Relaxed crystal structures

SrCaCu4O4 (I-4m2), relaxed in r2SCAN:
{"group": "I-4m2", "cell": {"a": 5.368, "c": 9.621}, "sites": [["Sr", "2a", 0, 0, 0], ["Ca", "2c", 0, 0.5, 0.25], ["Cu", "8i", 0.2477, 0, 0.3835], ["O", "4e", 0, 0, 0.2526], ["O", "4f", 0, 0.5, 0.4867]]}
